Relaxed structures: K(110) on SrF2(111) (fluorite structure)

The metal film is strained to fit the substrate, and the learned potential PET-MAD placed it. DFT then relaxed the substrate's upper half and the film's two nearest planes, with the rest of the film rigid.

The strained film alone (24 K atoms), relaxed in r2SCAN+rVV10:
24
Lattice="6.1129 3.5293 0 -8.1506 14.1172 0 0 0 33.2696" pbc="T T F"
K 4.818 3.789 16.534
K -0.419 12.856 16.536
K -4.918 13.608 16.485
K 0.401 4.334 16.572
K 2.173 8.312 16.605
K -2.164 8.774 16.571
K 1.911 1.891 20.193
K -3.518 11.292 20.199
K -1.819 15.416 20.155
K 3.605 6.014 20.286
K -0.806 6.593 20.308
K 0.899 10.699 20.287
K 4.961 3.65 24.025
K 0.546 4.238 24.025
K 2.244 8.355 24.025
K -2.171 8.944 24.025
K -0.473 13.061 24.025
K -4.888 13.649 24.025
K 1.904 1.885 27.774
K 3.602 6.003 27.774
K -0.813 6.591 27.774
K 0.885 10.708 27.774
K -3.53 11.297 27.774
K -1.831 15.414 27.774

The substrate's slab alone (48 F and 24 Sr atoms), relaxed in r2SCAN+rVV10:
72
Lattice="6.1129 3.5293 0 -8.1506 14.1172 0 0 0 33.2696" pbc="T T F"
F 0.007 2.352 5.5
F -2.031 5.881 5.5
F 2.044 5.881 5.5
F -4.069 9.411 5.5
F 0.007 9.411 5.5
F -6.106 12.94 5.5
F -2.031 12.94 5.5
F -4.069 16.469 5.5
Sr 0.004 4.706 6.324
Sr 4.08 4.706 6.324
Sr -2.033 8.235 6.324
Sr 2.042 8.235 6.324
Sr -4.071 11.764 6.324
Sr 0.004 11.764 6.324
Sr -6.109 15.294 6.324
Sr -2.033 15.294 6.324
F -2.032 3.53 7.173
F 2.043 3.53 7.173
F -4.07 7.059 7.173
F 0.005 7.059 7.173
F -6.107 10.589 7.173
F -2.032 10.589 7.173
F -8.145 14.118 7.173
F -4.07 14.118 7.173
F 2.039 1.176 8.812
F 0.002 4.705 8.812
F 4.077 4.705 8.812
F -2.036 8.234 8.812
F 2.039 8.234 8.812
F -4.074 11.764 8.812
F 0.002 11.764 8.812
F -2.036 15.293 8.812
Sr 0 0 9.662
Sr -2.038 3.529 9.662
Sr 2.038 3.529 9.662
Sr -4.075 7.059 9.662
Sr 0 7.059 9.662
Sr -6.113 10.588 9.662
Sr -2.038 10.588 9.662
Sr -4.075 14.117 9.662
F 0.001 2.353 10.514
F 4.076 2.353 10.514
F -2.036 5.882 10.514
F 2.039 5.882 10.514
F -4.074 9.412 10.514
F 0.001 9.411 10.514
F -6.112 12.941 10.514
F -2.036 12.941 10.514
F -2.036 3.525 12.153
F 2.039 3.525 12.153
F -4.074 7.055 12.153
F 0.001 7.055 12.153
F -6.111 10.584 12.153
F -2.036 10.584 12.153
F -8.149 14.113 12.153
F -4.074 14.113 12.153
Sr -0.001 2.35 13.002
Sr -2.038 5.88 13.002
Sr 2.037 5.88 13.002
Sr -4.076 9.409 13.002
Sr -0.001 9.409 13.002
Sr -6.114 12.938 13.002
Sr -2.038 12.938 13.002
Sr -4.076 16.468 13.002
F 0 4.703 13.824
F 4.075 4.703 13.824
F -2.037 8.232 13.824
F 2.038 8.232 13.824
F -4.075 11.762 13.824
F 0 11.762 13.824
F -6.113 15.291 13.824
F -2.038 15.291 13.824

The strained film alone (24 K atoms), relaxed in r2SCAN+rVV10:
24
Lattice="6.1129 3.5293 0 -8.1506 14.1172 0 0 0 33.2696" pbc="T T F"
K 4.939 3.632 16.115
K 0.524 4.22 16.115
K 2.222 8.337 16.115
K -2.193 8.926 16.115
K -0.495 13.043 16.115
K -4.91 13.631 16.115
K 1.882 1.867 19.863
K 3.58 5.985 19.863
K -0.835 6.573 19.863
K 0.863 10.69 19.863
K -3.552 11.279 19.863
K -1.854 15.396 19.863
K 4.939 3.632 23.612
K 0.524 4.22 23.612
K 2.222 8.337 23.612
K -2.193 8.926 23.612
K -0.495 13.043 23.612
K -4.91 13.631 23.612
K 1.882 1.867 27.361
K 3.58 5.985 27.361
K -0.835 6.573 27.361
K 0.863 10.69 27.361
K -3.552 11.279 27.361
K -1.854 15.396 27.361
